Relaxed point defects in Ca3Zn2Ga (C2/c)

Each is one defect in a periodic cell, named by the atoms that it adds and removes. Nearby atoms may have rearranged, and its site needn't be the most stable one. Unless it was free, the lattice is the bulk crystal's, which may come from another functional.

One Ca vacancy (Ca23Ga8Zn16), relaxed in r2SCAN:
47
Lattice="-7.2068 -5.6297 5.6989 7.2068 -5.6297 -5.6989 19.7227 0 -0.2364" pbc="T T T"
Ca 16.493 -4.5 -4.418
Ca 6.605 -4.533 -4.322
Ca 19.372 -6.864 -3.502
Zn 19.431 -3.487 -3.485
Ca 9.579 -6.902 -3.314
Zn 12.444 -7.799 -2.503
Ca 22.269 -4.483 -2.541
Ca 12.511 -4.425 -2.532
Zn 22.335 -7.77 -2.448
Ca 15.416 -6.787 -1.552
Ga 5.487 -3.579 -1.569
Ga 15.364 -3.56 -1.566
Ga 10.434 -9.254 -1.525
Ga 20.375 -9.086 -1.46
Ca 5.585 -6.75 -1.531
Ca 18.29 -4.43 -0.673
Ca 13.309 -10.071 -0.609
Zn 8.419 -7.803 -0.575
Zn 13.335 -2.168 -0.64
Ca 3.465 -10.115 -0.484
Zn 18.459 -7.701 -0.494
Ca 8.361 -4.403 -0.539
Zn 3.513 -2.125 -0.512
Zn 6.327 -9.153 0.272
Ca 11.31 -6.827 0.31
Zn 11.258 -3.486 0.28
Ca 6.413 -1.224 0.319
Ca 16.23 -1.218 0.315
Zn 16.229 -9.119 0.352
Zn 1.441 -3.291 0.392
Zn 1.716 -7.822 0.955
Ga 4.3 -7.685 1.204
Ga 14.194 -7.676 1.237
Ca 4.285 -4.508 1.32
Ca 14.204 -4.41 1.285
Ga 9.292 -2.08 1.26
Ga -0.56 -2.053 1.392
Ca 7.216 -6.847 2.237
Zn 7.288 -3.463 2.271
Ca -2.72 -6.774 2.393
Zn -2.524 -3.503 2.445
Zn 0.177 -7.697 3.036
Zn 10.143 -7.77 3.15
Ca 0.408 -4.5 3.141
Ca 10.224 -4.343 3.206
Ca 3.159 -6.882 4.033
Ca 13.059 -6.737 4

One Zn vacancy (Ca24Ga8Zn15), relaxed in r2SCAN:
47
Lattice="-7.2068 -5.6297 5.6989 7.2068 -5.6297 -5.6989 19.7227 0 -0.2364" pbc="T T T"
Ca 16.484 -4.486 -4.401
Ca 6.683 -4.416 -4.225
Ca 19.385 -6.832 -3.499
Zn 19.422 -3.458 -3.489
Ca 9.527 -6.829 -3.388
Zn 9.694 -3.602 -3.433
Zn 22.294 -7.786 -2.646
Ca 22.298 -4.428 -2.636
Zn 12.422 -7.78 -2.479
Ca 12.508 -4.448 -2.468
Ga 20.291 -9.185 -1.639
Ca 15.37 -6.778 -1.574
Ga 15.367 -3.554 -1.581
Ga 10.415 -9.209 -1.506
Ca 5.5 -6.768 -1.472
Ga 5.455 -3.588 -1.443
Zn 18.309 -7.779 -0.673
Ca 18.264 -4.426 -0.669
Ca 3.469 -10.079 -0.554
Ca 13.327 -10.048 -0.609
Ca 8.367 -4.359 -0.629
Zn 13.372 -2.15 -0.607
Zn 8.422 -7.747 -0.539
Zn 3.49 -2.151 -0.504
Zn 16.228 -9.1 0.271
Ca 11.31 -6.818 0.336
Zn 11.278 -3.47 0.313
Ca 16.281 -1.179 0.263
Zn 6.338 -9.125 0.39
Ca 1.494 -6.841 0.41
Zn 1.43 -3.488 0.427
Ca 6.386 -1.218 0.379
Ga 14.213 -7.676 1.23
Ca 14.219 -4.48 1.234
Ga 9.282 -2.057 1.295
Ga 4.369 -7.671 1.361
Ca 4.337 -4.487 1.389
Ga -0.573 -2.032 1.405
Ca 7.259 -6.809 2.254
Zn 7.29 -3.462 2.257
Ca -2.604 -6.853 2.377
Zn -2.565 -3.475 2.365
Zn 10.145 -7.789 3.141
Ca 10.194 -4.416 3.144
Ca 0.317 -4.334 3.256
Ca 13.075 -6.761 4.067
Ca 3.249 -6.788 4.183

One Ga vacancy (Ca24Ga7Zn16), relaxed in r2SCAN:
47
Lattice="-7.2068 -5.6297 5.6989 7.2068 -5.6297 -5.6989 19.7227 0 -0.2364" pbc="T T T"
Ca 16.499 -4.478 -4.407
Ca 6.638 -4.369 -4.289
Ca 19.384 -6.822 -3.501
Zn 19.436 -3.478 -3.499
Ca 9.545 -6.847 -3.371
Zn 9.554 -3.49 -3.338
Ca 22.333 -4.437 -2.677
Zn 22.28 -7.749 -2.623
Zn 12.44 -7.764 -2.494
Ca 12.488 -4.426 -2.482
Ga 20.322 -9.208 -1.664
Ca 15.385 -6.766 -1.601
Ga 15.398 -3.559 -1.568
Ga 10.394 -9.189 -1.547
Ga 5.469 -3.578 -1.451
Ca 5.45 -6.784 -1.414
Zn 18.292 -7.752 -0.707
Ca 13.303 -10.055 -0.633
Zn 8.414 -7.774 -0.556
Ca 8.37 -4.445 -0.553
Ca 18.293 -4.382 -0.649
Zn 13.351 -2.135 -0.621
Zn 3.511 -2.119 -0.492
Ca 3.459 -10.067 -0.439
Zn 16.237 -9.12 0.223
Ca 11.317 -6.839 0.315
Zn 11.277 -3.472 0.303
Ca 16.247 -1.217 0.256
Zn 6.356 -9.108 0.384
Zn 1.53 -3.555 0.402
Ca 6.407 -1.193 0.386
Ca 1.455 -6.825 0.46
Ga 14.229 -7.692 1.182
Ca 14.184 -4.484 1.187
Ga 9.292 -2.075 1.292
Ga 4.356 -7.692 1.401
Ca 4.4 -4.484 1.396
Ca 7.268 -6.839 2.269
Zn 7.308 -3.472 2.28
Ca -2.593 -6.825 2.36
Zn -2.668 -3.555 2.418
Zn 10.171 -7.774 3.139
Ca 10.214 -4.445 3.136
Ca 0.291 -4.382 3.233
Zn 0.293 -7.752 3.291
Ca 13.135 -6.784 3.997
Ca 3.2 -6.766 4.184
